Relaxed structures from a DFT study of F on O's site in amorphous In-Zn oxide (In:Zn = 1:2)

They can include metastable forms and reference structures, such as a clean host or a free molecule. Learned potentials proposed many of the starting structures, and made any amorphous part.

A periodic cell (FIn24O83Zn48, charge +1), relaxed in r2SCAN:
156
Lattice="12.4829 0 0 0 12.4829 0 0 0 12.4829" pbc="T T T"
Zn 2.565 0.065 0.104
O 12.306 11.875 0.086
In 4.877 7.937 0.301
O 11.574 2.896 0.612
O 8.096 3.733 0.613
O 2.312 4.524 0.603
In 8.416 8.987 0.638
O 8.978 6.831 0.722
Zn 11.49 0.967 0.801
O 11.529 8.477 0.797
O 7.471 11.125 0.826
Zn 5.559 11.424 0.793
O 2.819 7.746 0.941
O 9.475 0.816 1.013
O 2.299 10.792 1.045
O 2.155 1.631 1.14
O 5.037 2.815 1.117
O 5.705 6.048 1.087
Zn 9.703 2.902 1.283
O 11.394 5.689 1.308
Zn 4.201 4.603 1.385
In 0.441 4.371 1.549
O 5.127 9.664 1.702
Zn 6.776 3.148 1.974
In 0.561 11.296 2.142
Zn 3.814 1.709 2.196
Zn 12.343 7.638 2.255
In 8.205 12.247 2.408
O 4.741 12.444 2.453
In 9.599 5.976 2.612
O 12.178 0.649 2.656
O 8.5 9.099 2.72
Zn 2.771 7.275 2.845
In 3.549 10.679 2.808
O 9.741 3.872 2.987
O 1.065 6.322 2.992
O 7.41 1.559 3.109
O 3.744 5.569 3.093
Zn 5.731 6.074 3.126
Zn 6.575 9.453 3.083
Zn 1.267 1.653 3.346
O 12.278 9.703 3.28
O 0.595 3.581 3.437
O 6.266 4.263 3.465
F 9.819 11.401 3.52
O 10.932 7.262 3.637
O 1.974 11.817 3.647
O 3.044 2.422 3.848
O 5.726 7.873 3.922
O 2.927 8.946 3.913
In 10.254 9.216 3.875
O 6.882 11.301 3.901
Zn 5.816 0.602 3.974
Zn 8.687 2.639 4.142
Zn 11.11 0.287 4.172
Zn 11.309 3.554 4.193
In 2.499 4.452 4.34
O 8.422 6.222 4.311
Zn 12.395 6.16 4.583
Zn 1.131 9.297 4.701
O 10.428 1.951 4.855
Zn 7.118 7.315 5.168
Zn 4.362 8.497 5.274
In 5.893 3.744 5.416
O 5.333 1.599 5.543
Zn 1.337 12.113 5.485
O 1.006 1.609 5.584
O 10.962 4.952 5.554
O 0.463 7.747 5.705
Zn 7.106 10.83 5.725
O 7.912 3.147 5.837
O 11.698 12.082 5.845
O 1.272 5.156 5.888
In 3.097 1.9 6
O 3.858 3.945 6.047
O 10.376 9.376 5.978
In 8.855 5.166 6.106
O 7.182 8.989 6.196
O 6.658 5.657 6.278
O 3.802 7.01 6.358
O 1.178 10.341 6.358
Zn 11.266 7.59 6.541
O 3.237 12.349 6.488
O 4.663 9.941 6.606
In 11.589 1.534 6.663
Zn 5.133 0.06 6.903
Zn 7.987 1.479 6.891
Zn 11.728 10.534 6.934
Zn 12.219 4.74 7.04
In 1.859 6.885 7.047
O 7.088 12.207 7.032
Zn 8.856 8.788 7.092
O 9.592 6.978 7.182
Zn 5.271 6.325 7.391
In 2.874 10.448 7.532
O 9.785 1.319 7.674
Zn 3.304 4.244 7.941
Zn 6.035 9.456 7.947
O 11.907 3.167 8.002
O 2.642 2.404 8.151
O 8.857 4.667 8.215
O 12.254 6.506 8.233
O 2.111 8.527 8.519
O 5.225 4.557 8.63
O 5.063 0.886 8.729
Zn 9.369 2.942 8.726
O 7.468 2.086 8.773
Zn 5.653 2.692 8.833
O 2.455 5.734 8.803
O 5.497 7.687 8.817
O 11.636 10.145 8.828
O 8.188 9.129 8.856
O 12.182 0.5 9.051
In 0.86 2.252 9.228
Zn 7.159 4.968 9.179
In 9.893 6.31 9.173
In 6.968 0.013 9.389
O 2.74 11.396 9.374
Zn 10.306 0.685 9.486
O 5.928 10.683 9.467
Zn 3.377 0.981 9.583
In 0.215 8.368 9.583
In 3.582 7.497 9.685
Zn 0.649 5.4 9.847
In 9.761 9.942 9.877
O 8.967 11.927 10.028
Zn 7.031 8.088 10.061
O 8.022 6.393 10.248
In 0.773 11.643 10.233
O 10.665 8 10.278
Zn 4.333 10.811 10.502
O 9.82 2.37 10.57
O 10.955 5.274 10.65
O 0.77 3.648 10.74
Zn 4.686 4.503 10.733
O 1.825 0.948 10.841
O 3.973 2.712 10.868
O 6.641 4.164 10.929
O 0.808 6.899 11.122
O 0.699 9.768 11.121
O 3.817 9.039 11.184
Zn 7.954 2.676 11.329
Zn 11.269 3.481 11.253
O 4.062 6.226 11.284
O 7.003 0.967 11.418
O 4.413 12.221 11.94
Zn 5.236 1.648 11.95
Zn 2.249 2.805 11.961
O 6.807 8.229 11.991
O 9.658 10.21 11.971
Zn 8.602 12.201 11.995
In 11.086 6.827 12.072
Zn 2.275 6.264 12.223
In 7.424 5.701 12.259
Zn 2.17 9.258 12.302
Zn 11.573 10.104 12.365

A periodic cell (FIn24O83Zn48, charge +1), relaxed in HSE06:
156
Lattice="12.4829 0 0 0 12.4829 0 0 0 12.4829" pbc="T T T"
Zn 2.502 0.024 0.038
In 4.879 7.943 0.281
O 12.271 11.85 0.267
O 11.581 2.909 0.633
O 8.079 3.725 0.619
O 2.282 4.539 0.607
In 8.415 8.982 0.637
O 8.939 6.831 0.745
O 11.552 8.463 0.741
O 7.466 11.139 0.842
Zn 5.542 11.42 0.801
Zn 11.495 0.985 0.891
O 2.839 7.76 0.913
O 9.467 0.825 1.04
O 2.159 1.615 1.052
O 5.01 2.795 1.131
O 5.69 6.046 1.064
O 2.292 10.788 1.058
Zn 9.706 2.93 1.289
O 11.335 5.662 1.28
Zn 4.178 4.583 1.39
In 0.428 4.424 1.572
O 5.126 9.654 1.701
Zn 6.749 3.132 1.983
Zn 3.743 1.67 2.176
In 0.568 11.321 2.19
Zn 12.316 7.719 2.265
In 8.2 12.252 2.412
O 4.707 12.428 2.465
In 9.594 5.988 2.618
O 12.206 0.681 2.749
O 8.519 9.119 2.71
Zn 2.754 7.263 2.805
In 3.542 10.644 2.788
O 1.031 6.356 2.918
O 9.722 3.886 2.999
O 7.412 1.555 3.12
O 3.723 5.56 3.09
Zn 5.717 6.073 3.101
Zn 6.583 9.457 3.071
O 12.252 9.702 3.274
Zn 1.182 1.738 3.49
O 0.572 3.66 3.465
O 6.253 4.267 3.469
O 10.921 7.272 3.628
F 9.794 11.42 3.562
O 1.972 11.687 3.703
O 3.006 2.42 3.845
O 5.752 7.863 3.914
O 2.933 8.912 3.894
In 10.246 9.215 3.889
O 6.88 11.302 3.896
Zn 5.807 0.594 3.961
Zn 11.079 0.295 4.217
Zn 8.682 2.645 4.153
Zn 11.274 3.59 4.217
O 8.443 6.222 4.33
In 2.527 4.448 4.362
Zn 12.431 6.18 4.552
Zn 1.145 9.316 4.687
O 10.432 1.974 4.89
Zn 7.128 7.315 5.171
Zn 4.358 8.453 5.241
In 5.905 3.751 5.413
O 5.332 1.613 5.529
Zn 1.347 12.113 5.51
O 1.022 1.609 5.609
O 10.962 4.999 5.567
O 0.473 7.752 5.693
Zn 7.109 10.834 5.719
O 7.91 3.163 5.846
O 1.292 5.176 5.866
O 11.71 12.097 5.876
In 3.117 1.893 5.998
O 3.872 3.931 6.039
O 10.386 9.36 5.98
In 8.854 5.178 6.123
O 7.213 8.995 6.201
O 6.657 5.658 6.279
O 3.79 7.004 6.369
O 1.189 10.334 6.37
Zn 11.274 7.557 6.535
O 3.266 12.35 6.478
O 4.684 9.907 6.563
In 11.592 1.533 6.693
Zn 5.155 0.105 6.92
Zn 7.993 1.489 6.904
Zn 11.735 10.515 6.918
Zn 12.238 4.75 7.021
In 1.852 6.891 7.05
O 7.099 12.214 7.024
Zn 8.87 8.776 7.11
O 9.601 6.97 7.211
Zn 5.263 6.317 7.389
In 2.92 10.419 7.467
O 9.786 1.358 7.686
Zn 3.31 4.231 7.938
Zn 6.038 9.439 7.926
O 11.967 3.171 7.978
O 2.653 2.389 8.142
O 8.845 4.685 8.229
O 12.288 6.521 8.217
O 2.115 8.517 8.522
O 5.227 4.547 8.632
Zn 9.338 2.958 8.75
O 5.082 0.877 8.754
O 7.469 2.075 8.787
O 2.464 5.729 8.79
O 5.503 7.682 8.817
O 11.668 10.16 8.838
Zn 5.661 2.684 8.9
O 8.233 9.113 8.883
O 12.177 0.512 8.973
In 0.876 2.238 9.218
Zn 7.149 4.984 9.196
In 9.869 6.32 9.197
O 2.784 11.351 9.295
In 6.986 0.006 9.394
O 5.956 10.68 9.437
Zn 10.306 0.707 9.484
Zn 3.379 0.963 9.565
In 0.23 8.355 9.595
In 3.588 7.495 9.671
Zn 0.657 5.394 9.836
In 9.783 9.945 9.891
In 0.801 11.572 10.005
O 8.987 11.926 10.037
Zn 7.036 8.099 10.073
O 8.017 6.394 10.284
O 10.686 7.999 10.266
Zn 4.361 10.799 10.477
O 9.827 2.381 10.577
O 10.964 5.282 10.637
O 0.774 3.625 10.722
Zn 4.683 4.506 10.726
O 1.788 0.856 10.757
O 3.964 2.707 10.858
O 6.637 4.159 10.933
O 0.812 6.895 11.11
O 0.703 9.818 11.092
O 3.821 9.034 11.163
Zn 7.948 2.662 11.345
Zn 11.28 3.487 11.269
O 4.057 6.23 11.263
O 6.993 0.959 11.414
O 4.399 12.199 11.924
Zn 5.205 1.624 11.957
Zn 2.241 2.816 11.956
O 6.797 8.274 11.998
O 9.649 10.193 11.969
Zn 8.601 12.199 12.01
In 11.104 6.82 12.063
Zn 2.286 6.276 12.216
In 7.421 5.678 12.278
Zn 2.18 9.291 12.284
Zn 11.577 10.124 12.362

A periodic cell (FIn24O83Zn48, charge -1), relaxed in r2SCAN:
156
Lattice="12.4829 0 0 0 12.4829 0 0 0 12.4829" pbc="T T T"
Zn 2.589 0.036 0.205
In 4.826 7.981 0.311
O 8.096 3.82 0.631
O 2.281 4.513 0.643
O 12.19 8.412 0.603
O 11.623 2.992 0.667
In 8.242 9.127 0.697
Zn 11.5 1.017 0.825
O 8.965 6.949 0.785
O 7.569 11.273 0.943
Zn 5.643 11.527 0.925
O 9.508 0.99 0.958
O 2.825 7.707 1.013
O 2.182 10.733 1.033
O 5.715 6.076 1.14
O 2.154 1.619 1.199
O 5.032 2.833 1.16
Zn 9.715 2.984 1.303
Zn 4.22 4.622 1.393
O 11.328 5.82 1.423
In 0.407 4.504 1.619
O 5.135 9.7 1.708
F 10.634 10.654 1.799
Zn 6.799 3.137 1.993
Zn 3.828 1.71 2.244
In 0.443 11.28 2.158
Zn 12.312 7.768 2.388
O 4.703 12.436 2.494
In 8.554 12.203 2.63
O 12.081 0.634 2.715
In 9.573 6.07 2.706
O 8.38 9.082 2.765
In 3.478 10.662 2.765
Zn 2.776 7.259 2.904
O 9.714 3.928 3.021
O 1.035 6.336 3.009
O 7.417 1.54 3.067
O 3.727 5.536 3.12
Zn 5.725 6.066 3.164
Zn 6.49 9.472 3.184
Zn 1.227 1.621 3.274
O 12.404 9.638 3.367
O 0.599 3.587 3.459
O 6.266 4.254 3.502
O 1.948 11.874 3.584
O 10.813 7.488 3.728
In 10.21 9.594 3.704
O 3.009 2.371 3.885
Zn 5.886 0.56 3.966
O 5.693 7.847 3.979
O 2.941 8.944 3.95
O 6.814 11.26 4.008
Zn 10.682 0.15 4.065
Zn 8.664 2.616 4.128
Zn 11.295 3.529 4.178
In 2.544 4.388 4.387
O 8.387 6.211 4.387
Zn 0.052 6.035 4.624
O 10.415 1.954 4.847
Zn 1.165 9.22 4.805
Zn 7.076 7.301 5.245
Zn 4.348 8.5 5.344
Zn 1.239 12.084 5.381
O 5.38 1.577 5.545
In 5.922 3.716 5.454
O 10.986 5.001 5.512
O 11.622 12.035 5.65
O 1.007 1.555 5.657
Zn 10.93 7.596 5.818
O 0.395 7.68 5.75
O 10.187 9.475 5.828
Zn 7.08 10.777 5.807
O 7.948 3.129 5.869
O 1.302 5.073 5.939
In 3.094 1.84 6.015
O 3.888 3.878 6.067
In 8.851 5.151 6.152
O 3.775 6.934 6.304
O 7.114 8.938 6.297
O 6.653 5.635 6.372
O 1.133 10.388 6.367
O 3.297 12.32 6.492
In 11.57 1.453 6.586
O 4.609 9.899 6.7
Zn 11.614 10.515 6.808
Zn 5.169 0.077 6.935
Zn 8.024 1.442 6.917
Zn 12.172 4.753 7.078
In 1.841 6.851 7.064
O 9.65 6.989 7.135
Zn 8.843 8.771 7.125
O 7.106 12.178 7.109
Zn 5.215 6.343 7.45
In 2.82 10.506 7.577
O 9.819 1.194 7.687
Zn 3.36 4.197 7.949
O 11.816 3.114 7.955
Zn 5.972 9.451 8.048
O 2.628 2.388 8.165
O 8.973 4.658 8.244
O 12.285 6.319 8.362
O 2.084 8.556 8.427
O 5.286 4.548 8.643
O 11.432 10.034 8.637
Zn 9.527 2.908 8.676
O 5.1 0.94 8.755
O 7.563 2.078 8.789
O 2.56 5.714 8.755
Zn 5.768 2.715 8.85
O 5.399 7.679 8.897
O 8.12 9.142 8.867
O 12.195 0.486 9.124
In 10.081 6.292 9.143
In 0.82 2.276 9.199
Zn 7.255 5.007 9.181
In 6.979 0.013 9.434
O 2.746 11.472 9.428
Zn 10.316 0.647 9.547
In 0.191 8.44 9.464
Zn 3.402 1.04 9.603
O 5.889 10.717 9.551
In 3.421 7.511 9.795
Zn 0.776 5.451 9.894
In 9.724 9.906 9.875
Zn 7.013 8.028 10.056
O 8.135 6.423 10.246
O 8.968 11.927 10.179
O 10.744 7.978 10.27
In 0.817 11.774 10.422
O 9.878 2.42 10.569
Zn 4.285 10.812 10.599
O 0.786 3.683 10.708
Zn 4.739 4.536 10.714
O 11.02 5.374 10.828
O 1.881 1.061 10.894
O 3.988 2.772 10.906
O 6.701 4.226 10.92
O 1.346 7.089 10.851
O 0.599 9.834 10.994
Zn 8.011 2.756 11.326
Zn 11.303 3.547 11.304
O 4.146 6.232 11.34
O 3.696 9.071 11.262
O 6.986 1.073 11.415
O 9.67 9.89 11.934
Zn 5.213 1.682 11.982
Zn 2.234 2.808 11.992
O 6.762 8.208 11.993
O 4.438 12.244 12.033
Zn 8.539 12.419 12.088
In 10.911 6.973 12.184
In 7.425 5.776 12.281
Zn 2.352 6.228 12.274
Zn 1.873 9.083 12.338
Zn 11.529 10.118 12.385
O 12.312 11.959 12.473

A periodic cell (FIn24O83Zn48, charge -1), relaxed in HSE06:
156
Lattice="12.4829 0 0 0 12.4829 0 0 0 12.4829" pbc="T T T"
O 12.329 11.95 0.014
Zn 2.604 0.037 0.203
In 4.836 7.982 0.297
O 8.086 3.815 0.633
O 2.257 4.531 0.629
O 12.149 8.388 0.587
O 11.626 2.995 0.666
In 8.249 9.133 0.69
Zn 11.507 1.014 0.847
O 8.952 6.931 0.791
Zn 5.639 11.517 0.941
O 9.513 0.991 0.957
O 2.844 7.726 0.998
O 2.188 10.74 1.043
O 7.571 11.277 0.95
O 5.713 6.073 1.122
O 2.167 1.63 1.158
O 5.02 2.826 1.17
Zn 9.717 2.991 1.301
Zn 4.201 4.612 1.39
O 11.311 5.798 1.422
In 0.402 4.505 1.617
O 5.128 9.691 1.713
F 10.635 10.653 1.802
Zn 6.782 3.136 2.003
Zn 3.792 1.697 2.245
In 0.463 11.294 2.172
Zn 12.295 7.779 2.376
O 4.687 12.427 2.502
In 8.559 12.207 2.624
O 12.101 0.633 2.732
In 9.573 6.073 2.711
O 8.387 9.084 2.745
In 3.477 10.652 2.765
Zn 2.769 7.261 2.883
O 9.695 3.939 3.019
O 1.026 6.36 2.98
O 7.424 1.537 3.069
O 3.713 5.532 3.113
Zn 5.71 6.066 3.148
Zn 6.497 9.466 3.178
Zn 1.176 1.656 3.391
O 12.396 9.65 3.358
O 0.586 3.634 3.469
O 6.259 4.26 3.516
O 1.957 11.835 3.603
O 10.802 7.498 3.709
In 10.207 9.587 3.693
O 2.994 2.385 3.889
O 2.941 8.94 3.942
Zn 5.893 0.549 3.959
O 5.703 7.841 3.986
O 6.813 11.251 4.008
Zn 10.691 0.151 4.079
Zn 8.664 2.618 4.133
Zn 11.269 3.564 4.178
In 2.566 4.391 4.398
O 8.408 6.219 4.402
Zn 0.091 6.039 4.613
O 10.426 1.967 4.843
Zn 1.159 9.216 4.794
Zn 7.077 7.3 5.252
Zn 4.337 8.491 5.339
Zn 1.244 12.071 5.397
O 5.373 1.576 5.537
In 5.928 3.712 5.458
O 10.988 5.032 5.511
O 1.015 1.551 5.617
O 0.394 7.672 5.75
O 11.623 12.052 5.685
Zn 10.919 7.58 5.797
O 10.187 9.469 5.811
Zn 7.125 10.785 5.8
O 7.947 3.139 5.871
O 1.324 5.083 5.928
In 3.101 1.834 6.005
O 3.9 3.864 6.062
In 8.847 5.16 6.16
O 3.763 6.932 6.309
O 7.121 8.949 6.305
O 6.652 5.632 6.376
O 1.133 10.374 6.369
O 3.289 12.332 6.52
In 11.566 1.471 6.571
O 4.579 9.886 6.705
Zn 11.612 10.502 6.81
Zn 5.172 0.096 6.947
Zn 8.021 1.446 6.926
Zn 12.179 4.763 7.066
In 1.837 6.856 7.067
O 9.654 6.984 7.145
Zn 8.849 8.76 7.132
O 7.11 12.18 7.105
Zn 5.203 6.336 7.451
In 2.81 10.498 7.575
O 9.826 1.231 7.688
O 11.883 3.096 7.911
Zn 3.365 4.183 7.946
Zn 5.959 9.443 8.034
O 2.624 2.375 8.15
O 8.977 4.672 8.245
O 12.281 6.306 8.364
O 2.07 8.547 8.433
O 5.288 4.541 8.646
O 11.425 10.011 8.643
Zn 9.472 2.912 8.695
O 2.57 5.715 8.738
O 5.109 0.923 8.775
O 7.548 2.072 8.792
O 5.395 7.677 8.899
O 8.144 9.129 8.881
Zn 5.751 2.703 8.95
O 12.196 0.483 9.162
In 0.827 2.261 9.19
Zn 7.254 5.018 9.182
In 10.082 6.298 9.151
In 6.987 0.005 9.432
O 2.735 11.449 9.423
Zn 10.31 0.658 9.54
In 0.191 8.439 9.486
O 5.904 10.717 9.534
Zn 3.387 1.003 9.562
In 3.417 7.513 9.787
Zn 0.792 5.449 9.877
In 9.73 9.9 9.88
Zn 7.014 8.032 10.063
O 8.97 11.922 10.171
O 8.129 6.42 10.266
O 10.749 7.968 10.277
In 0.819 11.777 10.439
O 9.876 2.427 10.568
Zn 4.303 10.814 10.584
O 0.783 3.673 10.68
Zn 4.747 4.562 10.71
O 10.997 5.374 10.833
O 1.355 7.087 10.831
O 1.893 1.054 10.868
O 4.014 2.785 10.886
O 6.706 4.224 10.917
O 0.607 9.842 10.997
O 3.713 9.069 11.247
Zn 8.01 2.75 11.342
Zn 11.311 3.549 11.3
O 4.143 6.25 11.333
O 6.985 1.07 11.406
O 9.669 9.89 11.928
Zn 5.204 1.676 11.983
Zn 2.245 2.809 11.972
O 6.763 8.237 12.003
O 4.449 12.234 12.032
Zn 8.535 12.417 12.088
In 10.888 6.952 12.19
In 7.431 5.759 12.286
Zn 2.354 6.251 12.271
Zn 1.916 9.118 12.322
Zn 11.53 10.111 12.398

A periodic cell (In24O84Zn48), relaxed in r2SCAN:
156
Lattice="12.4829 0 0 0 12.4829 0 0 0 12.4829" pbc="T T T"
Zn 2.51 0.01 0.045
O 12.255 11.885 0.232
In 4.877 7.937 0.286
O 11.609 2.958 0.647
O 8.093 3.779 0.621
O 2.303 4.519 0.642
O 11.877 8.397 0.649
In 8.284 9.072 0.633
O 8.948 6.888 0.754
O 7.476 11.187 0.797
Zn 5.555 11.454 0.8
Zn 11.472 1.012 0.903
O 9.454 0.943 0.962
O 2.849 7.745 0.958
O 2.273 10.775 1.04
O 2.191 1.609 1.056
O 5.046 2.805 1.125
O 5.731 6.054 1.121
Zn 9.723 2.992 1.286
Zn 4.233 4.591 1.395
O 11.299 5.721 1.397
In 0.425 4.468 1.595
O 5.147 9.663 1.681
Zn 6.791 3.131 1.983
Zn 3.779 1.672 2.168
In 0.55 11.365 2.193
Zn 12.309 7.77 2.363
In 8.287 12.237 2.427
O 4.734 12.432 2.441
O 12.222 0.752 2.744
In 9.579 6.045 2.693
O 8.406 8.992 2.695
Zn 2.78 7.265 2.842
In 3.536 10.652 2.773
O 1.039 6.363 2.922
O 9.719 3.9 3.024
O 7.421 1.544 3.11
O 3.75 5.563 3.095
Zn 5.757 6.066 3.144
Zn 6.538 9.442 3.112
O 12.341 9.673 3.246
O 9.929 11.426 3.281
Zn 1.223 1.723 3.484
O 0.608 3.678 3.492
O 6.255 4.243 3.478
O 2.011 11.796 3.662
O 3.05 2.399 3.843
O 10.848 7.42 3.752
In 10.185 9.46 3.775
O 2.942 8.923 3.908
O 6.851 11.269 3.921
Zn 5.831 0.564 3.956
O 5.739 7.845 3.955
Zn 8.703 2.607 4.143
Zn 10.979 0.231 4.159
Zn 11.295 3.554 4.198
In 2.602 4.42 4.388
O 8.386 6.189 4.362
Zn 0.099 6.019 4.562
Zn 1.137 9.24 4.701
O 10.452 1.961 4.884
Zn 7.108 7.307 5.24
Zn 4.357 8.458 5.267
In 5.946 3.721 5.436
O 5.375 1.571 5.537
O 11.004 5.022 5.525
Zn 1.331 12.084 5.467
O 1.057 1.602 5.615
O 0.445 7.674 5.678
Zn 7.101 10.78 5.733
O 11.746 12.069 5.816
O 7.953 3.13 5.857
O 1.333 5.091 5.921
Zn 11.011 7.524 5.883
O 10.315 9.436 5.913
In 3.148 1.849 6.004
O 3.922 3.891 6.055
In 8.863 5.148 6.14
O 6.668 5.637 6.346
O 3.79 6.947 6.303
O 7.208 8.957 6.271
O 1.184 10.306 6.336
O 3.288 12.306 6.462
O 4.704 9.902 6.575
In 11.625 1.492 6.666
Zn 5.174 0.035 6.908
Zn 8.025 1.437 6.886
Zn 11.715 10.482 6.877
In 1.848 6.87 7.047
O 7.122 12.174 7.041
Zn 12.21 4.774 7.067
O 9.652 6.974 7.131
Zn 8.913 8.791 7.14
Zn 5.231 6.322 7.423
In 2.908 10.401 7.473
O 9.811 1.27 7.671
Zn 3.364 4.195 7.933
O 11.905 3.159 7.978
Zn 6.024 9.418 7.967
O 2.672 2.372 8.143
O 8.96 4.665 8.231
O 12.302 6.369 8.349
O 2.121 8.533 8.444
O 5.29 4.533 8.63
O 5.103 0.893 8.723
Zn 9.437 2.918 8.701
O 2.556 5.701 8.739
O 7.531 2.066 8.764
Zn 5.729 2.684 8.823
O 11.658 10.175 8.805
O 5.445 7.673 8.852
O 8.239 9.128 8.895
O 12.196 0.525 8.958
In 10.075 6.301 9.124
In 0.879 2.269 9.208
Zn 7.243 4.99 9.172
O 2.801 11.375 9.301
In 7 0 9.39
Zn 10.336 0.68 9.495
O 5.946 10.681 9.456
Zn 3.41 0.976 9.576
In 0.25 8.383 9.554
In 3.471 7.464 9.766
Zn 0.776 5.42 9.876
In 9.808 9.934 9.921
Zn 7.057 8.021 10.012
In 0.811 11.607 10.033
O 9.007 11.928 10.086
O 8.149 6.392 10.24
O 10.745 7.998 10.284
Zn 4.347 10.784 10.497
O 9.875 2.398 10.566
O 0.818 3.655 10.732
Zn 4.735 4.487 10.705
O 1.808 0.896 10.769
O 11.058 5.342 10.76
O 3.974 2.714 10.864
O 6.697 4.184 10.908
O 1.345 7.042 10.858
O 0.698 9.84 11.072
O 3.799 9.048 11.204
Zn 7.997 2.701 11.34
Zn 11.315 3.511 11.278
O 4.164 6.198 11.322
O 7.003 1.011 11.392
O 6.794 8.184 11.945
O 4.409 12.219 11.917
Zn 5.223 1.641 11.952
Zn 2.259 2.808 11.966
O 9.699 10.117 12.014
Zn 8.605 12.307 12.011
In 10.868 6.869 12.169
In 7.417 5.73 12.254
Zn 2.366 6.233 12.277
Zn 2.105 9.221 12.301
Zn 11.615 10.113 12.398
